Relaxed surfaces of CdGa4SeSb4 (Cm)

Miller indices refer to the conventional cell with roughly a = 14.3 Å, b = 4.3 Å, c = 10.6 Å, beta = 119.5°. A slab's termination, or an adsorbate's site, needn't be the most stable one. Unless it was free, the lattice is the bulk crystal's, which may come from another functional.

A (30-2) slab (5 Cd, 20 Ga, 20 Sb and 5 Se atoms), relaxed in r2SCAN+rVV10 with the first 10 atoms held:
50
Lattice="4.309 0 0 0 30.6648 0 0 0 23.1577" pbc="T T F"
Cd 2.155 3.177 11.545
Sb 0 22.952 11.496
Se 0 4.831 11.557
Sb 0 10.717 11.619
Ga 2.155 15.314 11.552
Sb 0 16.838 11.631
Ga 2.155 21.434 11.587
Ga 2.155 27.64 11.611
Sb 0 29.158 11.645
Ga 2.155 9.217 11.662
Sb 0 10.848 6.753
Sb 0 29.258 6.982
Sb 0 16.963 7.106
Sb 0 4.797 7.165
Se 0 23.45 7.181
Ga 2.155 9.666 7.658
Ga 2.155 3.465 7.826
Cd 2.155 22.05 7.785
Ga 2.155 27.994 7.763
Ga 2.155 15.751 7.923
Cd 0 12.166 9.231
Ga 0 30.546 9.331
Sb 2.155 1.411 9.373
Ga 0 6.208 9.406
Ga 0 18.347 9.419
Sb 2.155 19.872 9.449
Ga 0 24.51 9.373
Sb 2.155 7.729 9.478
Se 2.155 13.913 9.484
Sb 2.155 26.035 9.506
Se 2.155 26.165 13.632
Sb 2.155 7.614 13.74
Sb 2.155 13.723 13.668
Sb 2.155 1.464 13.792
Ga 0 6.1 13.752
Ga 0 12.185 13.806
Ga 0 18.442 13.813
Sb 2.155 19.979 13.796
Cd 0 24.428 13.869
Ga 0 30.613 13.889
Cd 2.155 15.904 15.327
Ga 2.155 27.955 15.251
Ga 2.155 3.461 15.405
Ga 2.155 9.629 15.422
Ga 2.155 21.969 15.551
Se 0 17.284 15.952
Sb 0 4.793 16.06
Sb 0 29.131 16.132
Sb 0 10.914 16.174
Sb 0 23.195 16.39

A (010) slab (5 Cd, 20 Ga, 20 Sb and 5 Se atoms), relaxed in r2SCAN+rVV10:
50
Lattice="10.5763 0 0 3.6126 12.4844 0 0 0 22.9981" pbc="T T F"
Sb 2.775 0.065 6.852
Sb 9.648 2.755 6.87
Sb 2.838 7.547 6.927
Sb 9.89 10.032 6.924
Se 5.982 4.782 7.12
Cd 0.102 0.26 7.612
Ga 7.218 2.753 7.716
Ga 10.892 7.727 7.696
Ga 7.358 10.281 7.652
Ga 3.681 5.206 7.77
Ga 3.459 0.973 9.236
Ga 10.473 3.613 9.25
Cd 6.934 6.086 9.311
Ga 3.472 8.677 9.273
Sb 6.106 8.725 9.344
Se 13.098 10.995 9.326
Ga 10.607 11.052 9.265
Sb 6.108 1.099 9.376
Sb 2.575 3.491 9.369
Sb 9.712 6.117 9.359
Ga 6.964 2.419 11.499
Sb 9.583 2.498 11.499
Se 5.959 4.724 11.499
Ga 3.451 4.826 11.499
Sb 2.695 7.408 11.499
Ga 10.613 7.369 11.499
Ga 7.089 9.913 11.499
Sb 9.757 9.878 11.499
Cd 14.006 12.311 11.499
Sb 6.215 12.375 11.499
Sb 6.108 1.099 13.622
Sb 2.575 3.491 13.629
Sb 9.712 6.117 13.639
Ga 10.473 3.613 13.748
Cd 6.934 6.086 13.688
Ga 3.472 8.677 13.725
Sb 6.106 8.725 13.654
Se 13.098 10.995 13.672
Ga 10.607 11.052 13.734
Ga 3.459 0.973 13.763
Ga 3.681 5.206 15.228
Ga 7.218 2.753 15.282
Ga 10.892 7.727 15.302
Ga 7.358 10.281 15.346
Cd 0.102 0.26 15.386
Se 5.982 4.782 15.878
Sb 2.775 0.065 16.146
Sb 9.648 2.755 16.129
Sb 2.838 7.547 16.071
Sb 9.89 10.032 16.074

A (510) slab (5 Cd, 20 Ga, 20 Sb and 5 Se atoms), relaxed in r2SCAN+rVV10 with the first 10 atoms held:
50
Lattice="10.5763 0 0 -3.4818 12.4504 0 0 0 23.2483" pbc="T T F"
Sb 6.047 2.494 11.511
Ga 3.432 2.466 11.559
Sb -0.916 4.911 11.637
Ga 7.003 4.951 11.567
Ga -0.063 7.404 11.631
Cd 3.378 9.886 11.646
Sb 6.155 9.916 11.594
Sb -0.87 12.407 11.592
Ga 7.061 12.38 11.639
Se 2.427 7.343 11.738
Sb 2.685 7.362 6.814
Sb 6.338 2.325 6.899
Sb 6.285 9.706 7.033
Sb -0.688 4.743 7.055
Se -1.036 12.275 7.408
Ga 7.333 4.592 7.747
Ga 0.286 7.099 7.706
Ga 3.719 9.588 7.718
Cd 3.756 2.171 7.823
Ga 7.18 11.979 7.894
Ga 6.943 1.326 9.285
Cd 3.33 6.256 9.335
Ga -0.061 3.729 9.418
Sb 6.132 6.197 9.417
Sb -0.882 8.671 9.447
Ga 7.033 8.679 9.407
Ga -0.049 11.17 9.383
Sb 2.569 11.27 9.351
Sb 9.609 1.242 9.534
Se 2.438 3.67 9.591
Sb 2.574 3.735 13.698
Sb 6.057 6.227 13.68
Sb 9.617 1.237 13.772
Ga 3.429 6.248 13.797
Sb -0.947 8.639 13.804
Ga 6.97 8.702 13.778
Cd 6.833 1.242 13.885
Ga -0.073 3.729 13.895
Se 2.432 11.12 13.863
Ga -0.09 11.152 13.857
Ga 3.656 9.581 15.31
Ga 3.649 2.07 15.411
Ga -3.269 12.062 15.399
Ga 0.174 6.971 15.491
Cd 7.204 4.551 15.558
Sb 2.695 7.295 16.134
Sb 6.157 9.807 16.083
Se 5.887 2.289 16.161
Sb -0.762 12.204 16.21
Sb -0.702 4.659 16.297

A (11-4) slab (5 Cd, 20 Ga, 20 Sb and 5 Se atoms), relaxed in r2SCAN+rVV10 with the first 10 atoms held:
50
Lattice="7.4652 0 0 2.442 17.6291 0 0 0 23.2465" pbc="T T F"
Se 7.495 7.82 11.513
Cd 7.428 10.534 11.593
Ga 0.053 0.011 11.717
Sb 5.017 0.887 11.702
Ga 4.987 3.522 11.674
Sb 2.485 4.444 11.733
Ga 2.414 7.083 11.687
Sb 4.83 11.506 11.678
Ga 4.909 14.142 11.714
Sb 2.451 15.015 11.718
Sb 4.609 0.729 7.001
Sb 2.309 4.295 7.131
Se 2.517 14.763 7.07
Sb 7.357 7.837 7.163
Sb 4.829 11.386 7.154
Cd 9.513 17.336 7.713
Ga 4.602 3.201 7.804
Ga 2.184 6.778 7.903
Ga 4.563 13.897 7.89
Ga 7.109 10.318 7.959
Cd 8.734 14.112 9.345
Ga 3.758 0.117 9.445
Se 8.768 11.38 9.368
Ga 1.313 3.525 9.5
Sb 6.25 4.383 9.524
Ga 6.265 7.03 9.452
Ga 3.713 10.634 9.455
Sb 1.266 0.899 9.571
Sb 3.77 7.983 9.583
Sb 6.142 15.086 9.55
Se 6.286 4.368 13.658
Sb 3.632 8.004 13.818
Sb 1.287 0.977 13.88
Ga 1.223 3.639 13.945
Cd 6.293 7.101 13.924
Ga 3.698 10.653 13.945
Sb 8.695 11.52 13.855
Ga 8.731 14.158 13.94
Sb 6.209 14.99 13.871
Ga 6.203 17.622 13.854
Cd 4.512 3.372 15.385
Ga 9.6 17.316 15.462
Ga 2.005 6.918 15.553
Ga 7.081 10.385 15.553
Ga 4.554 13.873 15.567
Se 5.002 0.744 15.866
Sb 2.116 4.394 16.297
Sb 4.758 11.367 16.293
Sb 2.244 14.878 16.346
Sb 7.269 7.932 16.436

A (11-2) slab (4 Cd, 16 Ga, 16 Sb and 4 Se atoms), relaxed in r2SCAN+rVV10 with the first 14 atoms held:
40
Lattice="7.4652 0 0 -0.0452 11.4486 0 0 0 27.3425" pbc="T T F"
Cd 6.184 8.91 11.417
Sb 5.017 2.456 11.833
Ga 0.053 1.65 12.177
Se 6.252 6.366 12.369
Ga 1.17 5.749 12.807
Sb -0.036 10.668 13.17
Ga 2.421 9.859 13.495
Sb 1.242 3.324 13.847
Ga 3.744 2.447 14.14
Sb 2.343 7.405 14.458
Cd 4.941 6.472 14.746
Sb 3.774 0.018 15.161
Ga 6.23 10.661 15.506
Se 5.008 3.929 15.697
Sb 3.901 8.838 7.186
Sb 4.474 0.213 7.485
Ga 5.901 7.499 8.216
Sb 6.062 4.869 8.281
Cd 6.977 0.068 8.522
Se 0.175 8.923 9.097
Ga 0.904 4.23 9.318
Ga 2.592 8.296 9.433
Sb 1.307 1.7 9.833
Ga 3.825 0.789 10.034
Sb 2.564 5.859 10.501
Ga 5.052 4.86 10.758
Sb 3.607 9.889 11.204
Ga 7.414 3.269 16.104
Sb 6.215 8.23 16.493
Ga 1.249 7.546 16.889
Sb 0.108 0.822 17.162
Ga 2.617 11.359 17.544
Sb 1.034 5.025 17.727
Cd 3.61 4.102 18.192
Ga 4.614 7.863 18.523
Sb 2.303 9.061 18.809
Ga 6.045 2.028 18.919
Se 3.703 1.549 19.103
Ga 6.564 4.445 19.364
Sb 4.631 5.871 20.207

A (001) slab (2 Cd, 8 Ga, 8 Sb and 2 Se atoms), relaxed in r2SCAN+rVV10 with the first 9 atoms held:
20
Lattice="4.309 0 0 -2.1545 7.1476 0 0 0 31.3631" pbc="T T F"
Sb 0 5.24 11.465
Ga 2.155 4.559 12.822
Sb 2.155 1.946 13.356
Ga 0 1.222 14.698
Se 2.155 5.88 14.937
Cd 0 5.16 16.427
Sb 0 2.447 17.009
Ga 2.155 1.88 18.42
Sb 0 6.461 18.881
Sb 2.151 4.037 7.419
Cd 2.155 6.643 7.937
Ga -0.003 4.015 9.017
Sb -0.002 1.469 9.768
Ga 2.153 0.696 11.057
Ga 2.155 5.837 20.253
Sb 2.158 3.221 20.71
Ga 0.004 2.691 22.138
Sb 0.003 0.02 22.624
Ga 0.003 5.921 23.41
Se 0.008 3.786 24.281

A (11-4) slab (8 Cd, 32 Ga, 32 Sb and 8 Se atoms), relaxed in r2SCAN+rVV10 with the first 30 atoms held:
80
Lattice="7.4652 0 0 2.442 17.6291 0 0 0 29.7312" pbc="T T F"
Ga 0.053 0.011 11.717
Sb 5.017 0.887 11.702
Ga 4.987 3.522 11.674
Sb 2.485 4.444 11.733
Ga 2.414 7.083 11.687
Sb 4.83 11.506 11.678
Ga 4.909 14.142 11.714
Sb 2.451 15.015 11.718
Se 6.252 4.306 13.675
Ga 3.744 0.008 13.835
Ga 1.17 3.569 13.848
Cd 6.184 7.02 13.754
Sb 3.587 7.992 13.84
Sb 1.242 0.93 13.895
Ga 3.665 10.628 13.876
Sb 8.673 11.501 13.88
Ga 8.717 14.126 13.878
Sb 6.216 15.002 13.863
Se 5.008 0.791 15.836
Cd 4.941 3.506 15.916
Ga 7.392 0.055 16.01
Sb 2.343 4.478 16.002
Ga 2.421 7.114 16.037
Sb 7.429 7.987 16.042
Ga 7.473 10.612 16.04
Sb 4.972 11.488 16.025
Ga 4.942 14.123 15.997
Sb 2.44 15.045 16.056
Se 6.206 14.907 17.998
Cd 6.139 17.621 18.077
Sb 4.601 0.716 7.007
Sb 2.313 4.295 7.132
Sb 7.368 7.844 7.141
Se 2.522 14.761 7.068
Sb 4.827 11.383 7.169
Cd 9.516 17.339 7.707
Ga 4.602 3.189 7.804
Ga 2.184 6.776 7.907
Ga 4.561 13.895 7.901
Ga 7.111 10.315 7.966
Cd 8.745 14.111 9.346
Ga 6.26 7.017 9.414
Se 8.755 11.37 9.402
Ga 3.753 0.11 9.455
Ga 1.318 3.523 9.501
Sb 6.252 4.375 9.52
Ga 3.701 10.632 9.462
Sb 1.263 0.896 9.573
Sb 3.772 7.983 9.592
Sb 6.148 15.079 9.557
Se 7.487 7.785 11.477
Cd 7.419 10.498 11.627
Sb 1.078 0.934 18.195
Ga 1.15 3.572 18.173
Sb 6.151 4.449 18.246
Ga 6.219 7.075 18.181
Sb 3.724 7.973 18.191
Ga 3.7 10.62 18.157
Sb 8.648 11.523 18.236
Ga 8.594 14.167 18.156
Se 4.99 11.445 20.143
Sb 2.451 4.432 20.333
Ga 2.466 7.063 20.337
Sb 7.456 8.053 20.334
Sb 2.332 15.077 20.302
Sb 4.959 0.965 20.354
Ga 7.39 10.712 20.44
Cd 4.997 14.188 20.399
Ga 7.425 0.095 20.464
Ga 4.967 3.599 20.468
Ga 5.863 6.764 21.933
Cd 3.214 10.445 21.867
Ga 8.173 13.992 22.039
Ga 0.811 3.326 22.054
Ga 5.788 17.465 22.051
Se 3.704 7.817 22.345
Sb 1.03 0.826 22.803
Sb 8.285 11.466 22.789
Sb 5.974 4.342 22.852
Sb 5.969 15.005 22.917

A (30-2) slab (8 Cd, 32 Ga, 32 Sb and 8 Se atoms), relaxed in r2SCAN+rVV10 with the first 27 atoms held:
80
Lattice="4.309 0 0 0 30.6648 0 0 0 29.6164" pbc="T T F"
Sb 0 10.717 11.619
Sb 0 16.838 11.631
Ga 2.155 27.64 11.611
Sb 0 29.158 11.645
Ga 2.155 9.217 11.662
Sb 2.155 13.751 13.649
Ga 0 6.113 13.705
Ga 0 12.232 13.74
Cd 0 24.64 13.698
Se 2.155 26.295 13.71
Ga 0 0.015 13.815
Sb 2.155 1.515 13.771
Sb 2.155 7.636 13.784
Ga 0 18.439 13.764
Sb 2.155 19.957 13.798
Sb 0 4.55 15.802
Ga 2.155 3.031 15.893
Ga 2.155 9.238 15.917
Cd 2.155 15.439 15.851
Se 0 17.094 15.863
Sb 0 22.979 15.924
Ga 2.155 27.577 15.858
Sb 0 29.1 15.937
Sb 0 10.756 15.951
Ga 2.155 21.479 15.968
Cd 0 6.238 18.004
Sb 2.155 26.013 17.955
Sb 0 10.854 6.751
Sb 0 29.241 7.012
Sb 0 16.938 7.111
Sb 0 4.799 7.153
Se 0 23.436 7.156
Ga 2.155 9.678 7.666
Ga 2.155 3.468 7.822
Cd 2.155 22.041 7.763
Ga 2.155 27.981 7.796
Ga 2.155 15.728 7.93
Cd 0 12.165 9.23
Ga 0 30.561 9.344
Sb 2.155 1.425 9.377
Ga 0 6.218 9.384
Ga 0 18.338 9.411
Sb 2.155 19.86 9.43
Ga 0 24.477 9.36
Sb 2.155 7.735 9.482
Se 2.155 13.904 9.5
Sb 2.155 26.006 9.527
Se 0 4.865 11.533
Sb 0 22.942 11.494
Cd 2.155 3.195 11.555
Ga 2.155 15.302 11.578
Ga 2.155 21.406 11.568
Ga 0 0.036 18.035
Ga 0 18.38 18.021
Ga 0 24.5 18.024
Sb 2.155 1.561 18.117
Se 2.155 7.903 18.062
Ga 0 12.335 18.063
Sb 2.155 13.837 18.109
Sb 2.155 19.925 18.109
Sb 0 16.789 20.133
Se 0 29.24 20.063
Sb 0 4.504 20.247
Ga 2.155 9.231 20.225
Sb 0 10.743 20.169
Sb 0 23.065 20.25
Ga 2.155 15.256 20.326
Ga 2.155 21.53 20.282
Cd 2.155 27.516 20.313
Ga 2.155 2.982 20.374
Ga 0 0.338 21.715
Ga 0 6.534 21.822
Cd 0 18.991 21.777
Ga 0 12.71 21.905
Ga 0 25.052 22
Se 2.155 20.358 22.416
Sb 2.155 7.864 22.489
Sb 2.155 1.499 22.617
Sb 2.155 13.983 22.687
Sb 2.155 26.284 22.83

A (510) slab (8 Cd, 32 Ga, 32 Sb and 8 Se atoms), relaxed in r2SCAN+rVV10 with the first 26 atoms held:
80
Lattice="10.5763 0 0 -3.4818 12.4504 0 0 0 29.7295" pbc="T T F"
Se 2.427 7.343 11.738
Ga 3.432 6.194 13.719
Sb 6.047 6.222 13.671
Ga 7.003 8.68 13.728
Cd 6.86 1.164 13.806
Sb 9.637 1.194 13.754
Ga -0.033 3.658 13.799
Sb 2.612 3.685 13.752
Sb -0.916 8.639 13.798
Ga -0.063 11.133 13.791
Se 2.427 11.071 13.898
Sb 6.047 9.95 15.832
Sb -0.939 4.922 15.915
Sb 2.612 7.413 15.913
Ga 3.432 9.923 15.88
Ga 7.003 12.408 15.888
Ga 3.419 2.41 15.952
Cd 6.86 4.892 15.967
Ga -0.033 7.386 15.96
Sb -0.916 12.367 15.958
Se 5.909 2.349 16.058
Ga 6.914 1.2 18.04
Sb 9.528 1.228 17.992
Ga -0.092 3.686 18.048
Sb -0.939 8.65 18.075
Sb 2.612 11.142 18.073
Sb 2.693 7.347 6.819
Sb 6.322 2.325 6.886
Sb 6.289 9.7 7.019
Sb -0.685 4.733 7.052
Se -1.031 12.271 7.415
Ga 0.294 7.085 7.715
Ga 3.727 9.574 7.722
Ga 7.338 4.574 7.751
Cd 3.755 2.169 7.855
Ga 7.186 11.969 7.893
Ga 6.959 1.305 9.252
Cd 3.334 6.25 9.342
Sb 2.571 11.258 9.348
Ga -0.069 3.711 9.413
Sb 6.138 6.189 9.419
Ga 7.054 8.663 9.379
Ga -0.046 11.158 9.386
Sb 9.619 1.218 9.543
Sb -0.865 8.652 9.464
Se 2.432 3.672 9.621
Sb 6.058 2.471 11.474
Ga 3.443 2.469 11.573
Sb -0.917 4.89 11.63
Ga 6.994 4.943 11.568
Cd 3.395 9.893 11.65
Sb 6.176 9.879 11.564
Sb -0.868 12.401 11.587
Ga -0.065 7.383 11.66
Ga 7.054 12.352 11.664
Ga 3.421 6.115 18.091
Cd 6.862 8.574 18.077
Ga -0.045 11.124 18.122
Sb 2.568 3.62 18.156
Se 5.912 6.047 18.24
Sb 6.071 2.462 20.19
Sb -1.04 4.958 20.163
Sb -0.973 12.423 20.248
Ga 6.913 4.977 20.31
Ga -0.128 7.433 20.255
Sb 2.535 7.364 20.251
Se 5.932 9.843 20.309
Ga 3.416 9.867 20.313
Ga 3.43 2.446 20.406
Cd 6.811 12.434 20.37
Ga 7.136 8.318 21.781
Ga 7.146 0.785 21.891
Ga 0.215 10.787 21.857
Cd 0.114 3.283 22.033
Ga 3.655 5.708 21.955
Sb 6.166 6.045 22.629
Sb -0.938 8.541 22.559
Se 9.375 1.02 22.66
Sb 2.724 10.915 22.662
Sb 2.78 3.404 22.787

A (010) slab (8 Cd, 32 Ga, 32 Sb and 8 Se atoms), relaxed in r2SCAN+rVV10 with the first 20 atoms held:
80
Lattice="10.5763 0 0 3.6126 12.4844 0 0 0 29.4616" pbc="T T F"
Ga 3.579 1.189 13.654
Sb 6.225 1.243 13.654
Sb 2.696 3.688 13.654
Ga 10.615 3.769 13.654
Cd 6.991 6.175 13.654
Sb 9.768 6.235 13.654
Ga 3.563 8.772 13.654
Sb 6.177 8.828 13.654
Se 13.134 11.063 13.654
Ga 10.644 11.186 13.654
Ga 7.045 2.53 15.808
Sb 9.659 2.586 15.808
Se 6.04 4.82 15.808
Ga 3.55 4.943 15.808
Ga 10.674 7.431 15.808
Sb 2.743 7.486 15.808
Sb 9.791 9.93 15.808
Ga 7.134 10.011 15.808
Cd 14.085 12.417 15.808
Sb 6.286 12.477 15.808
Sb 2.845 0.17 6.845
Sb 9.714 2.853 6.859
Sb 2.906 7.652 6.913
Sb 9.958 10.137 6.927
Se 6.053 4.881 7.116
Cd 0.176 0.367 7.623
Ga 7.291 2.856 7.73
Ga 10.965 7.834 7.701
Ga 7.427 10.392 7.662
Ga 3.752 5.314 7.769
Ga 3.536 1.09 9.219
Ga 10.553 3.726 9.228
Cd 7.013 6.205 9.284
Ga 3.541 8.796 9.251
Se 13.171 11.112 9.344
Ga 10.681 11.167 9.262
Sb 6.184 1.212 9.41
Sb 2.652 3.604 9.382
Sb 9.789 6.227 9.371
Sb 6.173 8.84 9.356
Sb 2.678 0.005 11.478
Ga 7.049 2.548 11.525
Sb 9.664 2.606 11.472
Se 6.042 4.841 11.476
Ga 3.543 4.95 11.504
Sb 2.763 7.511 11.461
Ga 10.689 7.459 11.526
Ga 7.149 10.026 11.519
Sb 9.812 9.959 11.471
Cd 14.088 12.429 11.53
Ga 3.595 1.217 17.936
Ga 10.631 3.784 17.943
Cd 6.993 6.187 17.932
Ga 3.567 8.79 17.937
Sb 6.245 1.269 18.001
Sb 2.717 3.716 17.99
Sb 9.772 6.248 17.983
Sb 6.183 8.848 17.989
Se 13.137 11.083 17.986
Ga 10.638 11.192 17.958
Sb 9.655 2.598 20.105
Se 6.076 4.87 20.118
Sb 2.702 7.454 20.051
Sb 9.747 9.846 20.079
Sb 6.307 12.469 20.09
Ga 7.023 2.554 20.211
Ga 3.586 4.924 20.2
Ga 10.63 7.332 20.242
Ga 7.071 9.968 20.234
Cd 14.107 12.448 20.178
Ga 3.809 9.098 21.732
Ga 10.847 11.556 21.692
Ga 3.871 1.592 21.761
Ga 10.909 4.15 21.8
Cd 7.271 6.609 21.838
Se 13.147 11.123 22.346
Sb 6.388 1.41 22.548
Sb 2.864 3.895 22.534
Sb 9.94 6.412 22.616
Sb 6.232 9.095 22.602
